Relaxed structures: P6/mmm FeSn(10-10) on Fm-3m Xe(100)

4 cells of FeSn(10-10) on 5 of Xe(100), with [0001] along [011]; the film is strained by +2.3% and −3.4% in the plane and +0.6% along its normal. The learned potential PET-MAD placed the film on the substrate, for up to three pairs of terminations. DFT then relaxed up to 6 Å on each side of the interface, with the rest of the substrate held and the rest of the film rigid, and the same atoms of each slab alone.

The interface (36 Fe, 36 Sn and 30 Xe atoms), relaxed in r2SCAN+rVV10:
102
Lattice="4.3282 0 0 0 21.6408 0 0 0 44.8" pbc="T T F"
Xe 2.141 2.17 6.866
Xe 2.141 6.498 6.866
Xe 2.141 10.826 6.866
Xe 2.141 15.155 6.866
Xe 2.141 19.483 6.866
Xe 4.317 4.323 10.025
Xe 4.317 8.651 10.025
Xe 4.317 12.979 10.025
Xe 4.317 17.308 10.025
Xe 4.317 21.636 10.025
Xe 2.164 2.164 13.144
Xe 2.164 6.492 13.144
Xe 2.164 10.82 13.144
Xe 2.164 15.149 13.144
Xe 2.164 19.477 13.144
Xe 0 0 16.205
Xe 0 4.328 16.205
Xe 0 8.656 16.205
Xe 0 12.985 16.205
Xe 0 17.313 16.205
Xe 2.127 19.478 19.067
Xe 2.125 15.129 19.152
Xe 2.123 2.171 19.33
Xe 2.13 10.805 19.367
Xe 2.107 6.484 19.509
Xe 4.266 17.251 22.059
Xe 4.254 21.505 22.249
Xe 4.269 13.188 22.271
Xe 4.232 4.098 22.609
Xe 4.244 8.8 22.656
Sn 2.03 0.97 25.617
Sn 2.032 6.379 25.592
Sn 2.03 11.758 25.616
Sn 2.028 17.192 25.636
Fe 4.194 2.257 26.518
Fe 4.195 5.09 26.504
Fe 4.193 13.067 26.517
Fe 4.191 15.881 26.519
Fe 4.195 7.675 26.568
Fe 4.195 10.458 26.568
Fe 4.191 18.512 26.58
Fe 4.192 21.292 26.572
Sn 2.03 9.065 27.024
Sn 2.027 19.903 27.009
Sn 2.03 3.677 27.068
Sn 2.028 14.473 27.068
Fe 4.193 3.666 28.709
Fe 4.193 9.073 28.71
Fe 4.191 14.481 28.711
Fe 4.191 19.895 28.708
Sn 4.192 0.963 28.795
Sn 4.196 6.366 28.793
Sn 4.193 11.78 28.794
Sn 4.19 17.184 28.793
Sn 2.028 3.665 30.248
Sn 2.028 9.074 30.247
Sn 2.027 19.895 30.246
Sn 2.027 14.484 30.25
Fe 4.191 2.312 31.035
Fe 4.191 5.017 31.035
Fe 4.191 7.722 31.035
Fe 4.191 10.427 31.035
Fe 4.191 13.132 31.035
Fe 4.191 15.837 31.035
Fe 4.191 18.542 31.035
Fe 4.191 21.247 31.035
Sn 2.027 0.959 31.803
Sn 2.027 6.369 31.803
Sn 2.027 11.779 31.803
Sn 2.027 17.19 31.803
Fe 4.191 0.959 33.34
Sn 4.191 3.664 33.34
Fe 4.191 6.369 33.34
Sn 4.191 9.074 33.34
Fe 4.191 11.779 33.34
Sn 4.191 14.485 33.34
Fe 4.191 17.19 33.34
Sn 4.191 19.895 33.34
Sn 2.027 0.959 34.876
Sn 2.027 6.369 34.876
Sn 2.027 11.779 34.876
Sn 2.027 17.19 34.876
Fe 4.191 2.312 35.645
Fe 4.191 5.017 35.645
Fe 4.191 7.722 35.645
Fe 4.191 10.427 35.645
Fe 4.191 13.132 35.645
Fe 4.191 15.837 35.645
Fe 4.191 18.542 35.645
Fe 4.191 21.247 35.645
Sn 2.027 3.664 36.413
Sn 2.027 9.074 36.413
Sn 2.027 14.485 36.413
Sn 2.027 19.895 36.413
Sn 4.191 0.959 37.949
Fe 4.191 3.664 37.949
Sn 4.191 6.369 37.949
Fe 4.191 9.074 37.949
Sn 4.191 11.779 37.949
Fe 4.191 14.485 37.949
Sn 4.191 17.19 37.949
Fe 4.191 19.895 37.949

The strained slab of P6/mmm FeSn(10-10) alone (36 Fe and 36 Sn atoms), relaxed in r2SCAN+rVV10:
72
Lattice="4.3282 0 0 0 21.6408 0 0 0 25.6" pbc="T T F"
Sn 2.015 0.956 6.639
Sn 2.015 6.366 6.639
Sn 2.015 11.776 6.639
Sn 2.015 17.186 6.639
Fe 4.179 2.286 7.565
Fe 4.179 5.037 7.553
Fe 4.179 7.696 7.565
Fe 4.179 10.447 7.553
Fe 4.179 13.106 7.565
Fe 4.179 15.857 7.553
Fe 4.179 18.516 7.565
Fe 4.179 21.268 7.553
Sn 2.015 3.66 8.016
Sn 2.015 9.07 8.016
Sn 2.015 14.48 8.016
Sn 2.015 19.89 8.016
Fe 4.179 3.658 9.713
Fe 4.179 9.068 9.713
Fe 4.179 14.478 9.713
Fe 4.179 19.889 9.713
Sn 4.179 0.953 9.787
Sn 4.179 6.363 9.787
Sn 4.179 11.773 9.787
Sn 4.179 17.183 9.787
Sn 2.015 3.662 11.241
Sn 2.015 9.072 11.241
Sn 2.015 14.483 11.241
Sn 2.015 19.893 11.241
Fe 4.179 2.309 12.032
Fe 4.179 5.014 12.032
Fe 4.179 7.72 12.032
Fe 4.179 10.425 12.032
Fe 4.179 13.13 12.032
Fe 4.179 15.835 12.032
Fe 4.179 18.54 12.032
Fe 4.179 21.245 12.032
Sn 2.015 0.957 12.8
Sn 2.015 6.367 12.8
Sn 2.015 11.777 12.8
Sn 2.015 17.187 12.8
Fe 4.179 0.957 14.336
Sn 4.179 3.662 14.336
Fe 4.179 6.367 14.336
Sn 4.179 9.072 14.336
Fe 4.179 11.777 14.336
Sn 4.179 14.482 14.336
Fe 4.179 17.187 14.336
Sn 4.179 19.892 14.336
Sn 2.015 0.957 15.873
Sn 2.015 6.367 15.873
Sn 2.015 11.777 15.873
Sn 2.015 17.187 15.873
Fe 4.179 2.309 16.641
Fe 4.179 5.014 16.641
Fe 4.179 7.72 16.641
Fe 4.179 10.425 16.641
Fe 4.179 13.13 16.641
Fe 4.179 15.835 16.641
Fe 4.179 18.54 16.641
Fe 4.179 21.245 16.641
Sn 2.015 3.662 17.41
Sn 2.015 9.072 17.41
Sn 2.015 14.482 17.41
Sn 2.015 19.892 17.41
Sn 4.179 0.957 18.946
Fe 4.179 3.662 18.946
Sn 4.179 6.367 18.946
Fe 4.179 9.072 18.946
Sn 4.179 11.777 18.946
Fe 4.179 14.482 18.946
Sn 4.179 17.187 18.946
Fe 4.179 19.892 18.946

The interface (36 Fe, 36 Sn and 30 Xe atoms), relaxed in r2SCAN+rVV10:
102
Lattice="4.3282 0 0 0 21.6408 0 0 0 44.8" pbc="T T F"
Xe 2.141 2.17 6.799
Xe 2.141 6.498 6.799
Xe 2.141 10.826 6.799
Xe 2.141 15.155 6.799
Xe 2.141 19.483 6.799
Xe 4.317 4.323 9.957
Xe 4.317 8.651 9.957
Xe 4.317 12.979 9.957
Xe 4.317 17.308 9.957
Xe 4.317 21.636 9.957
Xe 2.164 2.164 13.077
Xe 2.164 6.492 13.077
Xe 2.164 10.82 13.077
Xe 2.164 15.149 13.077
Xe 2.164 19.477 13.077
Xe 0 0 16.137
Xe 0 4.328 16.137
Xe 0 8.656 16.137
Xe 0 12.985 16.137
Xe 0 17.313 16.137
Xe 2.205 15.139 19.116
Xe 2.266 19.487 19.127
Xe 2.146 2.216 19.316
Xe 2.124 10.804 19.308
Xe 1.619 6.508 19.827
Xe 0.081 17.299 22.063
Xe 0.076 13.186 22.23
Xe 0.108 21.427 22.239
Xe 3.966 3.957 22.72
Xe 3.958 9.035 22.721
Sn 2.233 1.085 25.679
Sn 2.197 6.504 25.69
Sn 2.23 11.924 25.677
Sn 2.243 17.324 25.655
Fe 2.233 3.795 25.93
Fe 2.23 9.214 25.93
Fe 2.237 14.626 25.915
Fe 2.239 20.024 25.917
Sn 0.07 3.792 27.226
Sn 0.068 9.217 27.226
Sn 0.073 14.626 27.199
Sn 0.075 20.023 27.202
Fe 2.236 2.436 28.037
Fe 2.236 5.145 28.031
Fe 2.235 7.864 28.03
Fe 2.234 10.573 28.037
Fe 2.237 13.278 28.028
Fe 2.238 15.979 28.032
Fe 2.239 18.67 28.031
Fe 2.238 21.372 28.029
Sn 0.073 1.082 28.743
Sn 0.071 6.505 28.741
Sn 0.072 11.927 28.742
Sn 0.074 17.324 28.741
Fe 2.237 1.091 30.325
Sn 2.233 3.798 30.301
Fe 2.236 6.505 30.324
Sn 2.232 9.212 30.301
Fe 2.236 11.919 30.324
Sn 2.237 14.622 30.3
Fe 2.237 17.325 30.324
Sn 2.238 20.028 30.301
Sn 0.072 1.095 31.829
Sn 0.072 6.505 31.829
Sn 0.072 11.915 31.829
Sn 0.072 17.325 31.829
Fe 2.236 2.447 32.597
Fe 2.236 5.152 32.597
Fe 2.236 7.858 32.597
Fe 2.236 10.563 32.597
Fe 2.236 13.268 32.597
Fe 2.236 15.973 32.597
Fe 2.236 18.678 32.597
Fe 2.236 21.383 32.597
Sn 0.072 3.8 33.366
Sn 0.072 9.21 33.366
Sn 0.072 14.62 33.366
Sn 0.072 20.03 33.366
Sn 2.236 1.095 34.902
Fe 2.236 3.8 34.902
Sn 2.236 6.505 34.902
Fe 2.236 9.21 34.902
Sn 2.236 11.915 34.902
Fe 2.236 14.62 34.902
Sn 2.236 17.325 34.902
Fe 2.236 20.03 34.902
Sn 0.072 3.8 36.439
Sn 0.072 9.21 36.439
Sn 0.072 14.62 36.439
Sn 0.072 20.03 36.439
Fe 2.236 2.447 37.207
Fe 2.236 5.152 37.207
Fe 2.236 7.858 37.207
Fe 2.236 10.563 37.207
Fe 2.236 13.268 37.207
Fe 2.236 15.973 37.207
Fe 2.236 18.678 37.207
Fe 2.236 21.383 37.207
Sn 0.072 1.095 37.975
Sn 0.072 6.505 37.975
Sn 0.072 11.915 37.975
Sn 0.072 17.325 37.975

The strained slab of P6/mmm FeSn(10-10) alone (36 Fe and 36 Sn atoms), relaxed in r2SCAN+rVV10:
72
Lattice="4.3282 0 0 0 21.6408 0 0 0 25.6" pbc="T T F"
Sn 2.24 1.098 6.616
Sn 2.24 6.509 6.616
Sn 2.24 11.919 6.616
Sn 2.24 17.329 6.616
Fe 2.24 3.803 6.883
Fe 2.24 9.214 6.883
Fe 2.24 14.624 6.883
Fe 2.24 20.034 6.883
Sn 0.076 3.803 8.172
Sn 0.076 9.213 8.172
Sn 0.076 14.623 8.172
Sn 0.076 20.034 8.172
Fe 2.24 2.447 8.989
Fe 2.24 5.159 8.989
Fe 2.24 7.857 8.989
Fe 2.24 10.57 8.989
Fe 2.24 13.267 8.989
Fe 2.24 15.98 8.989
Fe 2.24 18.677 8.989
Fe 2.24 21.39 8.989
Sn 0.077 1.098 9.707
Sn 0.077 6.508 9.707
Sn 0.077 11.918 9.707
Sn 0.077 17.328 9.707
Fe 2.241 1.098 11.289
Sn 2.241 3.803 11.264
Fe 2.241 6.508 11.289
Sn 2.241 9.213 11.264
Fe 2.241 11.918 11.289
Sn 2.241 14.623 11.264
Fe 2.241 17.328 11.289
Sn 2.241 20.033 11.264
Sn 0.078 1.097 12.8
Sn 0.078 6.507 12.8
Sn 0.078 11.918 12.8
Sn 0.078 17.328 12.8
Fe 2.242 2.45 13.568
Fe 2.242 5.155 13.568
Fe 2.242 7.86 13.568
Fe 2.242 10.565 13.568
Fe 2.242 13.27 13.568
Fe 2.242 15.975 13.568
Fe 2.242 18.68 13.568
Fe 2.242 21.386 13.568
Sn 0.078 3.802 14.336
Sn 0.078 9.213 14.336
Sn 0.078 14.623 14.336
Sn 0.078 20.033 14.336
Sn 2.242 1.097 15.873
Fe 2.242 3.802 15.873
Sn 2.242 6.507 15.873
Fe 2.242 9.213 15.873
Sn 2.242 11.918 15.873
Fe 2.242 14.623 15.873
Sn 2.242 17.328 15.873
Fe 2.242 20.033 15.873
Sn 0.078 3.802 17.41
Sn 0.078 9.213 17.41
Sn 0.078 14.623 17.41
Sn 0.078 20.033 17.41
Fe 2.242 2.45 18.178
Fe 2.242 5.155 18.178
Fe 2.242 7.86 18.178
Fe 2.242 10.565 18.178
Fe 2.242 13.27 18.178
Fe 2.242 15.975 18.178
Fe 2.242 18.68 18.178
Fe 2.242 21.386 18.178
Sn 0.078 1.097 18.946
Sn 0.078 6.507 18.946
Sn 0.078 11.918 18.946
Sn 0.078 17.328 18.946
